Relaxed crystal structures

La2NiRuO6 (P21/c), relaxed in HSE06:
{"group": "P2_1/n", "cell": {"a": 5.52, "b": 5.633, "c": 7.909, "beta": 90.64}, "sites": [["La", "4e", 0.9914, 0.048, 0.2511], ["Ni", "2c", 0, 0.5, 0], ["Ru", "2b", 0.5, 0, 0], ["O", "4e", 0.0856, 0.4761, 0.2533], ["O", "4e", 0.7059, 0.2886, 0.0504], ["O", "4e", 0.7184, 0.2998, 0.46]]}

La2NiRhO6 (P21/c), relaxed in r2SCAN+U:
{"group": "P2_1/n", "cell": {"a": 5.567, "b": 5.638, "c": 7.831, "beta": 89.42}, "sites": [["La", "4e", 0.9892, 0.0457, 0.2484], ["Ni", "2c", 0, 0.5, 0], ["Rh", "2b", 0.5, 0, 0], ["O", "4e", 0.0819, 0.4836, 0.2533], ["O", "4e", 0.7009, 0.2867, 0.0413], ["O", "4e", 0.7072, 0.2925, 0.4531]]}

La2NiGaO6 (P21/c), relaxed in r2SCAN+U:
{"group": "P2_1/n", "cell": {"a": 5.462, "b": 5.41, "c": 7.911, "beta": 88.7}, "sites": [["La", "4e", 0.994, 0.0174, 0.2476], ["Ni", "2c", 0, 0.5, 0], ["Ga", "2b", 0.5, 0, 0], ["O", "4e", 0.0667, 0.4954, 0.2607], ["O", "4e", 0.7368, 0.2741, 0.0382], ["O", "4e", 0.7239, 0.2653, 0.4628]]}

La2NiScO6 (P21/c), relaxed in r2SCAN+U:
{"group": "P2_1/n", "cell": {"a": 5.514, "b": 5.484, "c": 8.18, "beta": 88.63}, "sites": [["La", "4e", 0.9917, 0.0279, 0.2465], ["Ni", "2c", 0, 0.5, 0], ["Sc", "2b", 0.5, 0, 0], ["O", "4e", 0.082, 0.4864, 0.2534], ["O", "4e", 0.7338, 0.2891, 0.0451], ["O", "4e", 0.708, 0.2702, 0.4574]]}

Ca2NiSbO6 (P-1), relaxed in r2SCAN+U:
{"group": "P-1", "cell": {"a": 5.451, "b": 5.572, "c": 7.517, "alpha": 89.47, "beta": 89.75, "gamma": 86.6}, "sites": [["Ca", "2i", 0.0055, 0.5525, 0.2495], ["Ca", "2i", 0.4858, 0.0509, 0.2495], ["Ni", "1a", 0, 0, 0], ["Ni", "1h", 0.5, 0.5, 0.5], ["Sb", "1b", 0, 0, 0.5], ["Sb", "1e", 0.5, 0.5, 0], ["O", "2i", 0.0917, 0.0274, 0.7556], ["O", "2i", 0.1916, 0.28, 0.4539], ["O", "2i", 0.2155, 0.3081, 0.0426], ["O", "2i", 0.2948, 0.8026, 0.0463], ["O", "2i", 0.3034, 0.7903, 0.45], ["O", "2i", 0.408, 0.5322, 0.7438]]}

Nd2NiGaO6 (P-1), relaxed in r2SCAN+U:
{"group": "P-1", "cell": {"a": 5.451, "b": 5.524, "c": 7.597, "alpha": 89.3, "beta": 89.63, "gamma": 88.01}, "sites": [["Nd", "2i", 0.0089, 0.5466, 0.2504], ["Nd", "2i", 0.4888, 0.0444, 0.2498], ["Ni", "1a", 0, 0, 0], ["Ni", "1h", 0.5, 0.5, 0.5], ["Ga", "1b", 0, 0, 0.5], ["Ga", "1e", 0.5, 0.5, 0], ["O", "2i", 0.0789, 0.0166, 0.7555], ["O", "2i", 0.2052, 0.2737, 0.4584], ["O", "2i", 0.2232, 0.2989, 0.0409], ["O", "2i", 0.2836, 0.7957, 0.0415], ["O", "2i", 0.2914, 0.7802, 0.4566], ["O", "2i", 0.4205, 0.5166, 0.7446]]}

La2NiInO6 (P-1), relaxed in r2SCAN+U:
{"group": "P-1", "cell": {"a": 5.648, "b": 5.77, "c": 7.877, "alpha": 89.27, "beta": 89.83, "gamma": 87.52}, "sites": [["La", "2i", 0.0086, 0.5468, 0.2505], ["La", "2i", 0.4865, 0.0456, 0.2496], ["Ni", "1a", 0, 0, 0], ["Ni", "1h", 0.5, 0.5, 0.5], ["In", "1b", 0, 0, 0.5], ["In", "1e", 0.5, 0.5, 0], ["O", "2i", 0.0898, 0.0269, 0.7656], ["O", "2i", 0.209, 0.2886, 0.4528], ["O", "2i", 0.2055, 0.2961, 0.0493], ["O", "2i", 0.281, 0.8114, 0.0443], ["O", "2i", 0.3076, 0.7758, 0.4484], ["O", "2i", 0.4096, 0.5273, 0.7343]]}

Ca2NiTcO6 (P21/c), relaxed in r2SCAN+U:
{"group": "P2_1/n", "cell": {"a": 5.339, "b": 5.541, "c": 7.632, "beta": 89.75}, "sites": [["Ca", "4e", 0.9877, 0.0559, 0.2482], ["Ni", "2c", 0, 0.5, 0], ["Tc", "2b", 0.5, 0, 0], ["O", "4e", 0.0898, 0.4689, 0.2582], ["O", "4e", 0.6911, 0.2878, 0.0514], ["O", "4e", 0.7142, 0.3075, 0.4567]]}

Nd2NiRuO6 (P21/c), relaxed in r2SCAN+U:
{"group": "P2_1/n", "cell": {"a": 5.406, "b": 5.809, "c": 7.675, "beta": 90.54}, "sites": [["Nd", "4e", 0.9773, 0.0693, 0.2498], ["Ni", "2c", 0, 0.5, 0], ["Ru", "2b", 0.5, 0, 0], ["O", "4e", 0.0965, 0.4737, 0.2563], ["O", "4e", 0.69, 0.2973, 0.0505], ["O", "4e", 0.6963, 0.302, 0.4528]]}

La2NiRhO6 (P21/c), relaxed in HSE06:
{"group": "P2_1/n", "cell": {"a": 5.539, "b": 5.647, "c": 7.795, "beta": 89.37}, "sites": [["La", "4e", 0.9876, 0.0486, 0.2485], ["Ni", "2c", 0, 0.5, 0], ["Rh", "2b", 0.5, 0, 0], ["O", "4e", 0.0834, 0.4818, 0.255], ["O", "4e", 0.698, 0.2853, 0.0419], ["O", "4e", 0.7078, 0.2939, 0.4523]]}

La2NiRhO6 (P21/m), relaxed in r2SCAN+U:
{"group": "P2_1/m", "cell": {"a": 5.619, "b": 7.883, "c": 5.569, "beta": 90.36}, "sites": [["La", "2e", 0.0545, 0.25, 0.9837], ["La", "2e", 0.5417, 0.25, 0.4963], ["Ni", "2b", 0.5, 0, 0], ["Rh", "2c", 0, 0, 0.5], ["O", "2e", 0.4796, 0.25, 0.0775], ["O", "2e", 0.9803, 0.25, 0.404], ["O", "4f", 0.2877, 0.0456, 0.699], ["O", "4f", 0.7979, 0.0433, 0.7848]]}
